Relaxed point defects in InCuMo2O8 (C2/m)

Each is one defect in a periodic cell, named by the atoms that it adds and removes. Nearby atoms may have rearranged, and its site needn't be the most stable one. Unless it was free, the lattice is the bulk crystal's, which may come from another functional.

One O vacancy (Cu5In5Mo10O39, charge +2), loosely relaxed in r2SCAN:
59
Lattice="5.8094 -2.9664 -7.0169 -4.4416 -8.8991 -0.1678 -7.5154 0 -7.5204" pbc="T T T"
O -6.006 -10.401 -13.166
Mo -4.982 -8.949 -13.001
O -1.635 -4.535 -13.048
O -4.158 -8.94 -11.457
O -4.219 -2.918 -11.499
O 0.182 -5.872 -11.244
Cu -2.402 -8.74 -10.885
Cu -2.5 -2.979 -10.803
O -5.129 -5.859 -10.577
O -0.628 -8.895 -10.357
O -0.69 -2.995 -10.367
Mo -8.703 -8.908 -9.226
O -3.138 -7.375 -9.06
Mo -4.195 -5.9 -9.105
O -7.67 -7.452 -9.046
O -7.64 -4.428 -9.033
O -3.19 -4.418 -8.967
O -3.141 -10.47 -8.948
Mo 0.268 -8.862 -8.858
Mo 0.224 -3.006 -8.881
O -3.235 -1.478 -8.904
O 1.28 -7.369 -8.777
O 1.213 -4.51 -8.75
O -9.859 -8.932 -7.915
O -5.32 -5.954 -7.761
In -2.979 -8.881 -7.54
O -0.879 -8.846 -7.516
In -7.462 -5.948 -7.515
O -0.914 -2.979 -7.544
O -5.14 -8.892 -7.373
O -9.578 -6.01 -7.256
O 3.49 -5.941 -7.291
In -3.046 -2.952 -7.346
In 1.364 -5.947 -7.107
O -0.787 -5.976 -6.95
O -5.142 -2.95 -7.047
In 5.774 -2.986 -7.029
O 3.617 -2.903 -6.793
Mo -6.046 -8.9 -5.906
O -7.068 -7.481 -5.926
O -7.341 -4.497 -5.932
O -3.052 -10.296 -5.819
O -3.066 -7.445 -5.845
O -2.942 -4.487 -5.836
Mo -6.382 -2.981 -5.798
O -2.615 -1.422 -5.764
Mo -1.976 -5.963 -5.667
O 1.507 -7.49 -5.645
O 1.439 -4.366 -5.641
Mo 2.445 -2.903 -5.497
Cu -3.578 -8.878 -4.453
O -1.149 -5.971 -4.136
Cu 0.585 -5.928 -3.497
Cu -3.981 -2.982 -3.354
O -2.059 -8.89 -3.223
O -2.117 -3.021 -3.11
O -4.556 -7.364 -1.704
Mo -1.192 -2.986 -1.623
O -0.226 -1.487 -1.573

One O vacancy (Cu5In5Mo10O39, charge +1, atomic moments summing to 0.8 μB), loosely relaxed in r2SCAN:
59
Lattice="5.8094 -2.9664 -7.0169 -4.4416 -8.8991 -0.1678 -7.5154 0 -7.5204" pbc="T T T"
O -5.995 -10.395 -13.162
Mo -4.97 -8.943 -13.002
O -1.631 -4.529 -13.041
O -4.148 -8.921 -11.459
O -4.217 -2.918 -11.492
Cu -6.919 -5.909 -10.996
Cu -2.391 -8.737 -10.887
Cu -2.507 -2.958 -10.771
O -5.118 -5.869 -10.574
O -0.62 -8.868 -10.36
O -0.687 -2.987 -10.369
Mo -8.741 -8.905 -9.241
O -7.702 -7.453 -9.07
Mo -4.198 -5.89 -9.09
O -3.129 -7.349 -9.027
O -7.641 -4.443 -9.037
O -3.205 -4.404 -8.951
O -3.136 -10.476 -8.935
Mo 0.273 -8.871 -8.859
Mo 0.222 -3.004 -8.879
O -3.27 -1.471 -8.92
O 1.292 -7.388 -8.755
O 1.208 -4.507 -8.748
O -9.862 -8.927 -7.896
O -5.332 -5.949 -7.748
In -2.974 -8.88 -7.532
O -0.877 -8.863 -7.516
In -7.464 -5.963 -7.514
O -0.925 -2.976 -7.544
O -5.128 -8.891 -7.407
O -9.572 -6.011 -7.268
O 3.495 -5.944 -7.282
In -3.05 -2.937 -7.337
In 1.371 -5.943 -7.114
O -5.141 -2.94 -7.061
O -0.771 -5.985 -6.963
In 5.775 -2.984 -7.02
O 3.636 -2.905 -6.799
O -7.345 -4.484 -5.953
Mo -6.05 -8.903 -5.939
O -7.056 -7.466 -5.922
O -2.939 -4.504 -5.855
O -3.021 -10.299 -5.823
O -3.026 -7.459 -5.829
Mo -6.379 -2.978 -5.804
O -2.612 -1.441 -5.76
O 1.514 -7.492 -5.66
Mo -1.958 -5.97 -5.671
O 1.446 -4.357 -5.657
Mo 2.463 -2.903 -5.497
Cu -3.707 -8.91 -4.46
O -5.62 -2.924 -4.236
O -1.125 -5.964 -4.142
Cu -3.971 -2.991 -3.37
O -2.145 -8.894 -3.211
O -2.114 -3.019 -3.101
O -4.555 -7.381 -1.709
Mo -1.187 -2.994 -1.62
O -0.212 -1.501 -1.551

One Cu vacancy (Cu4In5Mo10O40, charge -1), loosely relaxed in r2SCAN:
59
Lattice="5.8094 -2.9664 -7.0169 -4.4416 -8.8991 -0.1678 -7.5154 0 -7.5204" pbc="T T T"
In -1.758 -2.965 -14.405
O -6.001 -10.269 -13.169
Mo -4.978 -8.84 -12.998
O -1.528 -4.568 -13.027
O -4.14 -8.856 -11.464
O -4.701 -2.985 -11.239
Cu -2.426 -8.897 -10.776
O -0.076 -2.943 -10.655
O -5.078 -5.972 -10.597
O -0.633 -8.88 -10.323
Mo -8.738 -8.852 -9.201
O -7.712 -7.388 -9.093
Mo -4.237 -5.994 -9.065
O -7.594 -4.366 -9.005
Mo 0.409 -2.972 -9.037
O -3.032 -10.4 -8.896
O -3.216 -7.468 -8.937
O -3.204 -4.57 -8.896
O -3.256 -1.374 -8.865
Mo 0.211 -8.909 -8.789
O 1.39 -4.468 -8.776
O 1.29 -7.488 -8.657
O -9.89 -8.856 -7.869
O -0.952 -2.976 -7.902
O -5.396 -5.999 -7.736
O -0.951 -8.876 -7.463
In -7.512 -5.938 -7.526
In -3.022 -2.973 -7.484
In -3.087 -8.923 -7.343
O -9.626 -5.867 -7.308
O 3.512 -5.914 -7.334
O -5.22 -8.919 -7.196
In 1.381 -5.909 -7.194
O -5.142 -3.021 -7.18
O -0.754 -5.956 -7.071
O 3.688 -2.961 -6.468
O -7.438 -7.501 -6.038
O -7.314 -4.489 -5.957
Mo -6.389 -8.935 -5.879
O -2.993 -7.343 -5.881
O -2.871 -4.427 -5.883
O -3.098 -10.361 -5.762
Mo -6.294 -3.022 -5.847
O -2.913 -1.532 -5.849
Mo -1.914 -5.923 -5.744
O 1.512 -7.369 -5.602
O 1.319 -4.424 -5.647
Mo 2.325 -2.957 -5.335
O -5.57 -8.904 -4.331
O -5.457 -3.003 -4.309
O -1.071 -5.951 -4.21
Cu -3.806 -8.995 -3.792
Cu 0.724 -5.936 -3.757
Cu -3.715 -2.858 -3.733
O -2.06 -8.868 -3.219
O -1.957 -2.959 -3.18
O -4.642 -7.437 -1.633
Mo -1.131 -2.933 -1.636
O -0.167 -1.436 -1.501

One In vacancy (Cu5In4Mo10O40, charge -3), loosely relaxed in r2SCAN:
59
Lattice="5.8094 -2.9664 -7.0169 -4.4416 -8.8991 -0.1678 -7.5154 0 -7.5204" pbc="T T T"
O -6.061 -10.246 -12.958
Mo -5.021 -8.86 -13.001
O -1.612 -4.608 -12.817
O -3.935 -3.004 -11.663
Cu -1.978 -2.979 -11.728
O -4.116 -8.813 -11.487
Cu -2.333 -8.751 -11.051
Cu -6.831 -5.944 -11.104
O -5.076 -5.973 -10.52
O -0.529 -2.982 -10.469
O -0.616 -8.774 -10.416
Mo -8.693 -8.89 -9.142
O -7.617 -7.414 -9.107
O -7.6 -4.489 -9.091
Mo -4.25 -5.984 -8.977
O -3.215 -10.401 -8.891
Mo 0.254 -8.835 -8.886
Mo 0.227 -2.969 -8.904
O -3.204 -1.466 -8.914
O -3.219 -7.437 -8.849
O -3.224 -4.546 -8.822
O 1.306 -7.365 -8.725
O 1.253 -4.428 -8.742
O -9.653 -8.876 -7.741
O -5.424 -5.974 -7.665
O -0.994 -2.977 -7.627
O -0.905 -8.912 -7.532
In -7.59 -5.976 -7.55
O -9.705 -5.969 -7.367
O 3.562 -5.901 -7.353
In -3.128 -2.923 -7.403
In -3.012 -8.951 -7.305
In 1.448 -5.896 -7.164
O -5.236 -2.963 -7.184
O -5.146 -8.896 -7.077
O -0.719 -5.897 -7.046
O 3.509 -2.991 -6.971
O -7.398 -7.446 -5.974
O -7.455 -4.505 -5.993
O -2.913 -7.33 -5.886
O -2.925 -4.438 -5.859
O -2.94 -10.408 -5.792
Mo -6.37 -8.902 -5.804
Mo -6.399 -3.039 -5.833
O -2.929 -1.471 -5.817
Mo -1.89 -5.889 -5.731
O 1.455 -7.389 -5.63
O 1.475 -4.461 -5.604
Mo 2.55 -2.985 -5.568
O -5.533 -3.099 -4.3
O -5.623 -8.885 -4.236
O -1.064 -5.902 -4.189
Cu -3.817 -3.136 -3.663
O -2.032 -3.065 -3.23
Cu -4.156 -8.897 -2.991
O -2.205 -8.873 -3.049
O -4.527 -7.262 -1.908
O -0.077 -1.634 -1.766
Mo -1.122 -3.016 -1.719

One In vacancy (Cu5In4Mo10O40, charge -2, atomic moments summing to 1 μB), loosely relaxed in r2SCAN:
59
Lattice="5.8094 -2.9664 -7.0169 -4.4416 -8.8991 -0.1678 -7.5154 0 -7.5204" pbc="T T T"
Mo -5.03 -8.835 -12.969
O -6.108 -10.202 -12.883
O -1.653 -4.634 -12.745
O -3.902 -2.984 -11.712
Cu -1.983 -2.967 -11.727
O -4.121 -8.768 -11.467
Cu -2.33 -8.7 -11.076
Cu -6.834 -5.942 -11.1
O -5.078 -5.947 -10.525
O -0.479 -2.967 -10.533
O -0.619 -8.737 -10.426
Mo -8.706 -8.905 -9.098
O -7.626 -7.439 -9.089
O -7.622 -4.522 -9.09
Mo -4.258 -5.977 -8.981
O -3.219 -10.397 -8.905
Mo 0.269 -8.818 -8.916
O -3.223 -7.433 -8.86
Mo 0.235 -2.962 -8.941
O -3.223 -1.48 -8.892
O -3.235 -4.536 -8.819
O 1.258 -4.415 -8.764
O 1.306 -7.343 -8.741
O -9.642 -8.879 -7.685
O -5.433 -5.981 -7.67
O -0.995 -2.972 -7.686
O -0.883 -8.926 -7.566
In -7.595 -5.995 -7.539
O 3.572 -5.888 -7.389
In -3.137 -2.941 -7.383
In -3.004 -8.934 -7.327
O -9.716 -5.987 -7.328
In 1.452 -5.879 -7.174
O -5.257 -2.948 -7.149
O -5.146 -8.903 -7.025
O -0.711 -5.893 -7.041
O 3.499 -2.995 -7.028
O -7.4 -7.459 -5.951
O -7.452 -4.525 -5.979
O -2.907 -7.339 -5.891
O -2.918 -10.393 -5.819
Mo -6.377 -8.911 -5.771
O -2.918 -4.443 -5.849
Mo -6.411 -3.053 -5.801
O -2.923 -1.476 -5.807
Mo -1.883 -5.898 -5.728
O 1.477 -7.356 -5.629
O 1.481 -4.435 -5.624
Mo 2.562 -2.97 -5.615
O -5.527 -3.135 -4.289
O -5.666 -8.904 -4.177
O -1.066 -5.93 -4.182
Cu -3.815 -3.177 -3.637
O -2.022 -3.108 -3.25
Cu -4.162 -8.907 -2.986
O -2.242 -8.893 -2.999
O -4.488 -7.236 -1.975
O -0.036 -1.674 -1.836
Mo -1.114 -3.041 -1.748

One interstitial O atom (Cu5In5Mo10O41, charge -2), loosely relaxed in r2SCAN:
61
Lattice="5.8094 -2.9664 -7.0169 -4.4416 -8.8991 -0.1678 -7.5154 0 -7.5204" pbc="T T T"
O -6.063 -10.395 -13.194
O -1.601 -4.559 -13.069
Mo -5.032 -8.948 -12.996
O -4.184 -9.002 -11.464
O -4.097 -3.032 -11.511
Cu -2.359 -9.168 -11.007
Cu -6.916 -6.035 -10.943
Cu -2.46 -2.734 -10.672
O -5.079 -5.941 -10.532
O -0.608 -2.929 -10.349
O -0.725 -8.667 -10.204
O -7.883 -7.211 -9.647
Mo -8.588 -8.822 -9.205
O -3.117 -1.475 -9.1
Mo -4.211 -5.904 -9.011
O -7.664 -4.542 -8.974
O -3.21 -4.418 -8.89
O -3.157 -10.37 -8.849
O -3.169 -7.339 -8.829
Mo 0.247 -2.928 -8.82
Mo 0.189 -8.867 -8.745
O 1.252 -4.392 -8.662
O 1.325 -7.502 -8.585
O -9.936 -8.91 -8.024
O -5.391 -5.951 -7.709
O -7.519 -8.332 -7.523
In -7.518 -6.228 -7.49
O -0.943 -2.918 -7.522
O -0.939 -8.878 -7.379
In -3.1 -2.8 -7.43
In -3.06 -8.851 -7.268
O -9.646 -5.99 -7.266
O 3.481 -5.989 -7.287
O -5.231 -2.968 -7.308
O -0.758 -5.89 -7.11
In 1.371 -5.937 -7.138
O -5.096 -8.882 -7.037
O 3.679 -3.019 -6.851
O -7.361 -4.509 -6.09
Mo -6.367 -3.039 -5.956
Mo -6.46 -8.862 -5.866
O -3.003 -4.38 -5.93
O -2.883 -10.415 -5.769
O -2.889 -7.299 -5.763
Mo -1.921 -5.804 -5.774
O -3.012 -1.533 -5.699
O 1.484 -7.462 -5.591
O 1.477 -4.421 -5.63
Mo 2.546 -2.996 -5.499
O -7.186 -7.263 -5.368
O -5.443 -3.028 -4.467
O -5.47 -9.135 -4.406
O -1.016 -5.636 -4.307
Cu -3.573 -2.863 -4.178
Cu -3.766 -9.169 -3.777
O -2.067 -9.061 -3.144
O -2.059 -3.134 -3.128
O -4.711 -7.434 -1.737
Mo -1.184 -3.102 -1.618
O -0.188 -1.624 -1.552
In -0.014 -0.061 -0.057

One interstitial O atom (Cu5In5Mo10O41, charge -1, atomic moments summing to 1 μB), loosely relaxed in r2SCAN:
61
Lattice="5.8094 -2.9664 -7.0169 -4.4416 -8.8991 -0.1678 -7.5154 0 -7.5204" pbc="T T T"
O -6.052 -10.392 -13.189
O -1.597 -4.56 -13.072
Mo -5.021 -8.948 -12.998
O -4.161 -9.007 -11.47
O -4.117 -3.036 -11.489
Cu -2.334 -9.19 -10.996
Cu -6.929 -6.067 -10.956
Cu -2.47 -2.723 -10.671
O -5.087 -5.97 -10.536
O -0.62 -2.928 -10.349
O -0.71 -8.675 -10.209
O -7.851 -7.2 -9.64
Mo -8.588 -8.821 -9.204
O -3.148 -1.493 -9.114
Mo -4.209 -5.922 -9.018
O -7.662 -4.532 -8.981
O -3.157 -10.36 -8.867
O -3.203 -4.443 -8.904
O -3.172 -7.359 -8.833
Mo 0.244 -2.922 -8.826
Mo 0.196 -8.87 -8.741
O 1.249 -4.383 -8.658
O 1.322 -7.5 -8.581
O -9.934 -8.9 -8.033
O -5.382 -5.955 -7.717
O -7.514 -8.347 -7.534
In -7.516 -6.219 -7.5
O -0.941 -2.904 -7.527
O -0.935 -8.882 -7.383
In -3.098 -2.817 -7.438
In -3.059 -8.869 -7.264
O -9.647 -5.99 -7.272
O 3.488 -5.977 -7.303
O -5.226 -2.969 -7.304
O -0.76 -5.887 -7.1
In 1.377 -5.931 -7.138
O -5.101 -8.877 -7.022
O 3.668 -3.016 -6.823
O -7.353 -4.508 -6.087
Mo -6.361 -3.037 -5.955
Mo -6.468 -8.856 -5.87
O -2.998 -4.383 -5.927
O -2.903 -10.421 -5.75
O -2.898 -7.298 -5.779
Mo -1.926 -5.811 -5.774
O -2.995 -1.543 -5.695
O 1.49 -7.465 -5.588
O 1.474 -4.442 -5.599
Mo 2.53 -3.002 -5.479
O -7.217 -7.244 -5.389
O -5.436 -3.021 -4.464
O -5.49 -9.104 -4.401
O -1.034 -5.663 -4.295
Cu -3.566 -2.842 -4.191
Cu -3.786 -9.144 -3.755
O -2.073 -9.02 -3.144
O -2.042 -3.11 -3.141
O -4.705 -7.434 -1.724
Mo -1.175 -3.086 -1.627
O -0.176 -1.61 -1.562
In -0.02 -0.064 -0.048

One interstitial Cu atom (Cu6In5Mo10O40, charge +1), loosely relaxed in r2SCAN:
61
Lattice="5.8094 -2.9664 -7.0169 -4.4416 -8.8991 -0.1678 -7.5154 0 -7.5204" pbc="T T T"
O -6.04 -10.35 -13.152
Mo -5.071 -8.836 -13.019
O -1.528 -4.434 -12.959
Cu -3.233 -11.005 -11.942
O -4.216 -8.884 -11.479
O -3.881 -3.028 -11.534
Cu -1.995 -2.94 -11.32
Cu -6.827 -5.987 -11.102
O -0.162 -2.826 -10.729
Cu -2.582 -8.792 -10.563
O -5.093 -6.052 -10.494
O -0.733 -8.872 -10.294
Mo -8.703 -8.869 -9.152
O -7.683 -7.402 -9.058
Mo -4.259 -6.081 -8.965
O -7.604 -4.417 -9.022
Mo 0.34 -2.945 -8.974
O -3.241 -7.575 -8.875
O -3.23 -1.419 -8.856
O -3.119 -10.418 -8.767
Mo 0.21 -8.899 -8.819
O -3.215 -4.648 -8.828
O 1.242 -7.454 -8.676
O 1.313 -4.39 -8.731
O -0.995 -2.99 -7.854
O -9.827 -8.857 -7.778
O -5.425 -6.071 -7.64
In -7.546 -5.933 -7.492
In -3.105 -3.027 -7.469
O -0.892 -8.908 -7.447
O 3.509 -5.921 -7.406
O -9.684 -5.866 -7.287
In -3.014 -8.933 -7.173
In 1.39 -5.9 -7.183
O -5.228 -2.996 -7.217
O -5.162 -8.969 -7.055
O -0.732 -5.853 -6.989
O 3.696 -2.977 -6.847
O -7.568 -7.595 -6.007
O -7.393 -4.435 -5.965
Mo -6.353 -2.985 -5.861
Mo -6.387 -9.015 -5.807
O -2.949 -7.305 -5.822
O -2.921 -4.387 -5.782
O -2.872 -1.632 -5.8
O -2.855 -10.446 -5.685
Mo -1.901 -5.87 -5.67
O 1.416 -7.392 -5.612
O 1.591 -4.459 -5.581
Mo 2.625 -3.003 -5.447
O -5.426 -2.991 -4.382
O -5.611 -8.969 -4.257
O -1.061 -5.893 -4.142
Cu -3.579 -3.047 -4.099
Cu -3.952 -8.951 -3.413
O -1.929 -3.006 -3.229
O -2.101 -8.882 -3.118
O -4.581 -7.424 -1.748
Mo -1.116 -2.971 -1.692
O -0.096 -1.476 -1.592
In 0.002 -0.007 -0.018

One interstitial In atom (Cu5In6Mo10O40, charge +3), loosely relaxed in r2SCAN:
61
Lattice="5.8094 -2.9664 -7.0169 -4.4416 -8.8991 -0.1678 -7.5154 0 -7.5204" pbc="T T T"
O -5.669 -10.53 -13.16
Mo -4.925 -8.858 -13.105
O -1.335 -4.401 -13.003
O -4.002 -8.836 -11.622
O -4.131 -2.904 -11.429
Cu -2.173 -8.815 -11.29
O -0.525 -8.893 -10.451
O -4.983 -5.886 -10.548
Cu -2.585 -3.068 -10.355
O -0.643 -2.99 -10.399
Mo -8.618 -9.004 -9.163
O -7.641 -4.43 -9.157
O -7.588 -7.578 -9
Mo -4.162 -5.898 -9.013
Mo 0.276 -8.833 -8.905
O -3.118 -4.408 -8.86
O -3.175 -1.593 -8.852
O -3.205 -10.444 -8.818
O -3.157 -7.354 -8.845
O 1.253 -7.311 -8.782
Mo 0.205 -2.956 -8.768
O 1.229 -4.392 -8.65
O -9.804 -8.988 -7.793
O -5.363 -5.917 -7.725
O -0.902 -8.873 -7.608
In -7.482 -5.93 -7.648
O -9.615 -5.856 -7.434
O -0.924 -2.943 -7.436
In -3.012 -8.867 -7.34
O 3.516 -5.917 -7.35
O -5.181 -8.879 -7.182
In -3.051 -3.012 -7.174
In 1.379 -5.909 -7.106
O -5.181 -3.128 -7.069
O -0.756 -5.938 -6.927
O 3.685 -2.956 -6.734
O -7.414 -7.385 -5.961
O -7.492 -4.492 -5.982
Mo -6.322 -8.834 -5.864
Mo -6.397 -3.088 -5.818
O -3.091 -1.312 -5.799
O -2.929 -10.358 -5.741
O -2.885 -7.495 -5.661
O 1.444 -7.515 -5.693
O -2.95 -4.535 -5.716
Mo -1.89 -5.973 -5.585
O 1.508 -4.441 -5.505
Mo 2.522 -2.941 -5.414
In -5.322 -0.081 -5.309
O -5.414 -8.851 -4.386
O -5.623 -3.055 -4.255
Cu -3.543 -8.841 -4.091
O -0.98 -5.899 -4.105
Cu 0.814 -5.588 -3.683
Cu -3.956 -3.11 -3.447
O -1.931 -8.988 -3.161
O -2.119 -2.935 -3.172
O -4.474 -7.291 -1.684
Mo -1.182 -2.974 -1.699
O -0.144 -1.522 -1.592
In -4.505 -8.899 -0.313

One interstitial In atom (Cu5In6Mo10O40, charge +1), loosely relaxed in r2SCAN:
61
Lattice="5.8094 -2.9664 -7.0169 -4.4416 -8.8991 -0.1678 -7.5154 0 -7.5204" pbc="T T T"
O -5.895 -10.396 -13.204
Mo -4.97 -8.868 -13.074
O -1.528 -4.479 -13.074
In 0.741 -2.988 -12.069
O -4.066 -8.899 -11.569
O -4.22 -2.966 -11.468
Cu -2.267 -8.82 -11.121
Cu -6.766 -5.895 -11.102
O -5.009 -5.872 -10.556
O -0.546 -8.878 -10.452
Cu -2.705 -2.972 -10.416
O -0.845 -2.928 -10.116
Mo -8.606 -8.961 -9.162
O -7.652 -4.433 -9.102
O -7.569 -7.519 -9.016
Mo -4.174 -5.904 -9.023
Mo 0.292 -8.858 -8.92
O -3.124 -7.346 -8.917
O -3.178 -10.477 -8.816
O 1.286 -7.362 -8.778
O -3.165 -4.416 -8.848
O -3.178 -1.559 -8.818
O 1.177 -4.477 -8.728
Mo 0.176 -2.985 -8.675
O -9.818 -8.93 -7.854
O -5.352 -5.939 -7.717
O -0.868 -8.874 -7.597
In -7.487 -5.926 -7.582
In -2.976 -8.872 -7.416
O -9.626 -5.896 -7.385
O -5.108 -8.879 -7.296
O 3.506 -5.924 -7.338
O -0.894 -2.988 -7.281
In -3.04 -3.013 -7.186
In 1.377 -5.931 -7.142
O -5.173 -3.05 -7.084
O -0.756 -5.946 -6.963
O 3.692 -2.93 -6.799
O -7.29 -7.421 -6.004
O -7.45 -4.488 -5.964
Mo -6.196 -8.855 -5.917
O -2.91 -10.322 -5.783
O -2.885 -7.473 -5.765
Mo -6.414 -3.028 -5.837
O -2.867 -1.373 -5.814
O -2.955 -4.55 -5.728
O 1.465 -4.378 -5.664
O 1.475 -7.444 -5.64
Mo -1.888 -5.978 -5.618
Mo 2.508 -2.933 -5.495
O -5.307 -8.849 -4.424
O -5.627 -2.961 -4.277
Cu -3.456 -8.917 -4.139
O -1.014 -5.988 -4.108
Cu -3.962 -2.928 -3.438
O -1.869 -8.967 -3.192
O -2.106 -2.945 -3.161
O -4.486 -7.332 -1.725
Mo -1.179 -2.97 -1.681
O -0.15 -1.519 -1.57
In -4.468 -8.892 -0.265

O in place of one Cu atom (Cu4In5Mo10O41, charge -1), loosely relaxed in r2SCAN:
60
Lattice="5.8094 -2.9664 -7.0169 -4.4416 -8.8991 -0.1678 -7.5154 0 -7.5204" pbc="T T T"
In -1.763 -2.967 -14.367
O -6.015 -10.233 -13.201
Mo -4.968 -8.815 -13.02
O -1.487 -4.582 -13.03
O -4.145 -8.845 -11.486
O -3.821 -3.135 -11.422
Cu -6.843 -6.068 -11.13
O -5.221 -3.024 -10.897
O -0.012 -2.943 -10.691
Cu -2.502 -8.845 -10.617
O -5.08 -6.034 -10.578
O -0.658 -8.873 -10.305
Mo -8.758 -8.811 -9.197
O -7.73 -7.329 -9.172
Mo -4.215 -6.039 -9.061
Mo 0.456 -2.975 -9.069
O -3.189 -7.521 -8.965
O -7.535 -4.355 -9.014
O -3.003 -10.384 -8.924
O -3.18 -4.615 -8.896
O -3.264 -1.332 -8.869
Mo 0.237 -8.935 -8.805
O 1.429 -4.469 -8.811
O 1.333 -7.532 -8.668
O -0.931 -2.971 -7.962
O -9.884 -8.804 -7.842
O -5.373 -6.049 -7.733
O -0.898 -8.89 -7.458
In -7.493 -5.939 -7.543
In -2.999 -2.971 -7.548
O 3.557 -5.914 -7.398
In -3.03 -8.945 -7.324
O -9.606 -5.84 -7.322
O -5.152 -8.986 -7.158
In 1.428 -5.918 -7.249
O -5.114 -3.028 -7.221
O -0.697 -5.93 -7.096
O 3.669 -2.984 -6.535
O -7.432 -7.56 -6.139
O -2.951 -7.306 -5.956
O -7.252 -4.505 -5.977
Mo -6.376 -8.971 -5.892
O -2.819 -4.401 -5.911
Mo -6.243 -3.037 -5.87
O -2.887 -1.585 -5.852
O -2.954 -10.391 -5.783
Mo -1.869 -5.903 -5.78
O 1.416 -4.409 -5.726
O 1.535 -7.337 -5.619
Mo 2.387 -2.991 -5.287
O -5.365 -3.024 -4.355
O -5.632 -8.901 -4.317
O -1.064 -5.943 -4.226
Cu -3.569 -2.898 -3.927
Cu -4.023 -8.958 -3.371
O -2.154 -8.848 -3.167
O -1.852 -2.969 -3.244
O -4.644 -7.506 -1.704
Mo -1.068 -2.927 -1.681
O -0.123 -1.4 -1.539

O in place of one Cu atom (Cu4In5Mo10O41, charge -3), loosely relaxed in r2SCAN:
60
Lattice="5.8094 -2.9664 -7.0169 -4.4416 -8.8991 -0.1678 -7.5154 0 -7.5204" pbc="T T T"
O -5.97 -10.3 -13.19
Mo -4.966 -8.849 -13.051
O -1.519 -4.526 -13.121
O -4.161 -8.819 -11.512
O -3.611 -3.435 -11.432
O -4.923 -3.188 -10.744
O -0.497 -3.189 -10.658
O -4.986 -6.002 -10.637
Cu -2.564 -8.896 -10.514
O -0.683 -8.821 -10.289
O -3.039 -10.605 -9.42
Mo -8.73 -8.844 -9.218
Mo 0.296 -3.086 -9.166
O -7.706 -7.382 -9.078
Mo -4.172 -5.944 -9.081
O -3.14 -7.373 -9.035
O -7.573 -4.367 -9.016
Mo 0.363 -8.873 -8.871
O 1.292 -4.591 -8.871
O -3.251 -1.367 -8.86
O 1.462 -7.431 -8.816
O -3.117 -4.538 -8.8
O -9.927 -8.857 -7.927
O -5.361 -6.021 -7.753
O -0.862 -2.858 -7.806
In -7.467 -5.937 -7.527
O -0.611 -8.787 -7.45
O -9.607 -5.849 -7.36
In -2.949 -2.918 -7.437
In -3.03 -9.1 -7.292
O -5.497 -8.86 -7.301
In 1.362 -5.957 -7.251
O 3.516 -5.901 -7.34
O -5.104 -3.005 -7.207
In 1.231 -11.813 -7.126
O -0.752 -5.957 -7.027
O 3.593 -2.872 -6.545
O -7.546 -7.412 -5.988
O -7.303 -4.432 -6.031
Mo -6.499 -8.876 -5.9
Mo -6.283 -2.978 -5.903
O -2.81 -4.318 -5.803
O -3.024 -1.498 -5.798
O 1.5 -7.404 -5.668
O -2.99 -7.185 -5.66
Mo -1.873 -5.831 -5.645
O 1.467 -4.558 -5.628
O 1.43 -1.726 -5.163
Mo 2.461 -3.151 -5.147
O -5.456 -8.846 -4.476
O -5.47 -2.991 -4.356
Cu -3.617 -8.944 -4.157
O -0.992 -5.859 -4.121
Cu 0.793 -5.94 -3.706
Cu -3.753 -2.903 -3.637
O -1.964 -8.837 -3.272
O -1.949 -2.96 -3.182
O -4.537 -7.449 -1.74
Mo -1.121 -2.937 -1.643
O -0.173 -1.442 -1.518

O in place of one Mo atom (Cu5In5Mo9O41, charge -2, atomic moments summing to 1.9 μB), loosely relaxed in r2SCAN:
60
Lattice="5.8094 -2.9664 -7.0169 -4.4416 -8.8991 -0.1678 -7.5154 0 -7.5204" pbc="T T T"
In -6.086 -11.826 -14.64
O -6.142 -10.279 -13.165
Mo -5.163 -8.802 -12.902
O -1.458 -4.318 -12.878
O -4.144 -3.111 -11.548
O -4.543 -8.806 -11.324
O -0.14 -6.046 -10.985
Cu -7.001 -5.992 -10.835
Cu -2.472 -3.259 -10.774
O -5.161 -5.827 -10.518
O -0.718 -2.931 -10.286
O -7.679 -7.181 -9.217
Mo -8.565 -8.745 -9.072
O -7.79 -4.359 -9.057
Mo 0.381 -8.851 -9.037
Mo -4.271 -5.753 -9.009
O -3.279 -4.242 -8.96
O 1.349 -7.31 -8.891
O -7.494 -10.134 -8.769
O -3.25 -7.195 -8.776
O -3.26 -10.537 -8.746
O 1.137 -4.496 -8.747
Mo 0.092 -3.022 -8.75
O -0.992 -8.827 -7.946
O -9.824 -8.695 -7.854
O -5.432 -5.743 -7.705
In -3.099 -8.854 -7.44
In -7.582 -5.833 -7.403
O -1.103 -3.04 -7.447
O -5.382 -2.808 -7.413
O 3.471 -5.822 -7.264
In 1.349 -5.928 -7.153
In -3.251 -2.845 -7.183
O -0.753 -5.964 -7.099
O -9.728 -5.673 -7.125
O -5.156 -8.96 -7.024
O 3.743 -2.911 -6.889
O -7.703 -7.504 -6.274
O -3.096 -4.72 -6.05
O -7.22 -4.198 -6.07
O -5.399 -9.705 -5.847
O 1.402 -4.239 -5.821
Mo -6.173 -2.784 -5.771
O -2.713 -10.251 -5.742
O -2.715 -7.548 -5.73
Mo -1.888 -5.963 -5.748
O 1.277 -7.351 -5.598
Mo 2.572 -2.921 -5.566
O -4.194 -2.301 -5.354
Cu -6.482 -7.426 -4.985
O -5.221 -8.805 -4.658
O -1.098 -5.702 -4.207
Cu -3.402 -8.93 -4.138
O -5.911 -6.201 -3.659
Cu -4.124 -2.927 -3.545
O -1.847 -8.976 -3.096
O -2.229 -2.858 -3.082
O -4.412 -7.244 -1.569
Mo -1.241 -2.871 -1.627
O -0.203 -1.428 -1.523
